Relaxed structures: F-43m InP(110) on Pna21 CdP2(100)

6 cells of InP(110) on 5 of CdP2(100), with [001] along [012]; the film is strained by −0.2% and −4.8% in the plane and +1.7% along its normal. The learned potential PET-MAD placed the film on the substrate, for up to three pairs of terminations. DFT then relaxed up to 6 Å on each side of the interface, with the rest of the substrate held and the rest of the film rigid, and the same atoms of each slab alone.

The strained slab of F-43m InP(110) alone (66 In and 66 P atoms), relaxed in r2SCAN+rVV10:
132
Lattice="-10.3401 5.4024 0 -5.1701 -10.8047 0 0 0 35.84" pbc="T T F"
P -4.734 -8.986 7.088
P -9.904 -6.285 7.087
P -3.011 -5.385 7.087
P -8.181 -2.683 7.087
P -1.287 -1.783 7.088
P -6.457 0.918 7.087
In -5.044 -6.622 7.779
In -10.213 -3.921 7.778
In -3.32 -3.02 7.779
In -8.49 -0.318 7.778
In -1.597 0.582 7.779
In -6.766 3.283 7.778
In -8.865 -6.861 9.358
In -14.035 -4.16 9.359
In -7.142 -3.26 9.358
In -12.312 -0.559 9.359
In -5.418 0.342 9.358
In -10.588 3.043 9.359
P -6.632 -5.733 9.494
P -11.801 -3.032 9.493
P -4.909 -2.132 9.494
P -10.078 0.569 9.493
P -3.185 1.47 9.494
P -8.355 4.171 9.493
P -4.883 -8.906 11.544
P -10.053 -6.205 11.544
P -3.16 -5.305 11.544
P -8.33 -2.603 11.544
P -1.436 -1.703 11.544
P -6.606 0.998 11.544
In -5.397 -6.435 11.606
In -10.567 -3.734 11.606
In -3.674 -2.833 11.606
In -8.844 -0.132 11.605
In -1.95 0.768 11.606
In -7.12 3.47 11.606
In -8.863 -6.869 13.69
P -6.635 -5.737 13.689
In -14.033 -4.168 13.69
In -7.139 -3.268 13.69
P -11.805 -3.036 13.689
P -4.911 -2.135 13.689
In -12.309 -0.567 13.69
In -5.416 0.334 13.69
P -10.081 0.566 13.689
P -3.188 1.466 13.689
In -10.586 3.035 13.69
P -8.358 4.168 13.689
P -4.911 -8.888 15.805
In -5.416 -6.419 15.805
P -10.081 -6.187 15.805
P -3.188 -5.287 15.805
In -10.586 -3.718 15.805
In -3.693 -2.817 15.805
P -8.358 -2.586 15.805
P -1.464 -1.685 15.805
In -8.863 -0.116 15.805
In -1.969 0.784 15.805
P -6.635 1.016 15.805
In -7.139 3.485 15.805
In -8.863 -6.869 17.921
P -6.635 -5.737 17.92
In -14.033 -4.168 17.921
In -7.139 -3.268 17.921
P -11.805 -3.036 17.92
P -4.911 -2.135 17.92
In -12.309 -0.567 17.921
In -5.416 0.334 17.921
P -10.081 0.566 17.92
P -3.188 1.466 17.92
In -10.586 3.035 17.921
P -8.358 4.168 17.92
P -4.911 -8.888 20.036
In -5.416 -6.419 20.036
P -10.081 -6.187 20.036
P -3.188 -5.287 20.036
In -10.586 -3.718 20.036
In -3.693 -2.817 20.036
P -8.358 -2.586 20.036
P -1.464 -1.685 20.036
In -8.863 -0.116 20.036
In -1.969 0.784 20.036
P -6.635 1.016 20.036
In -7.139 3.485 20.036
In -8.863 -6.869 22.152
P -6.635 -5.737 22.151
In -14.033 -4.168 22.152
In -7.139 -3.268 22.152
P -11.805 -3.036 22.151
P -4.911 -2.135 22.151
In -12.309 -0.567 22.152
In -5.416 0.334 22.152
P -10.081 0.566 22.151
P -3.188 1.466 22.151
In -10.586 3.035 22.152
P -8.358 4.168 22.151
In -5.398 -6.432 24.23
In -10.568 -3.731 24.23
In -3.674 -2.83 24.23
In -8.844 -0.129 24.23
In -1.951 0.771 24.23
In -7.121 3.472 24.23
P -4.885 -8.904 24.289
P -10.055 -6.203 24.289
P -3.162 -5.302 24.289
P -8.332 -2.601 24.289
P -1.438 -1.701 24.289
P -6.608 1 24.289
P -6.627 -5.735 26.346
P -11.797 -3.034 26.346
P -4.904 -2.134 26.346
P -10.074 0.568 26.346
P -3.181 1.468 26.346
P -8.351 4.169 26.346
In -8.855 -6.864 26.465
In -14.025 -4.163 26.465
In -7.132 -3.262 26.465
In -12.302 -0.561 26.465
In -5.409 0.339 26.465
In -10.579 3.04 26.465
In -5.042 -6.625 28.048
In -10.212 -3.924 28.048
In -3.319 -3.024 28.048
In -8.489 -0.323 28.048
In -1.596 0.578 28.048
In -6.766 3.279 28.048
P -4.74 -8.986 28.74
P -9.91 -6.284 28.74
P -3.016 -5.384 28.74
P -8.186 -2.683 28.74
P -1.293 -1.782 28.74
P -6.463 0.919 28.74
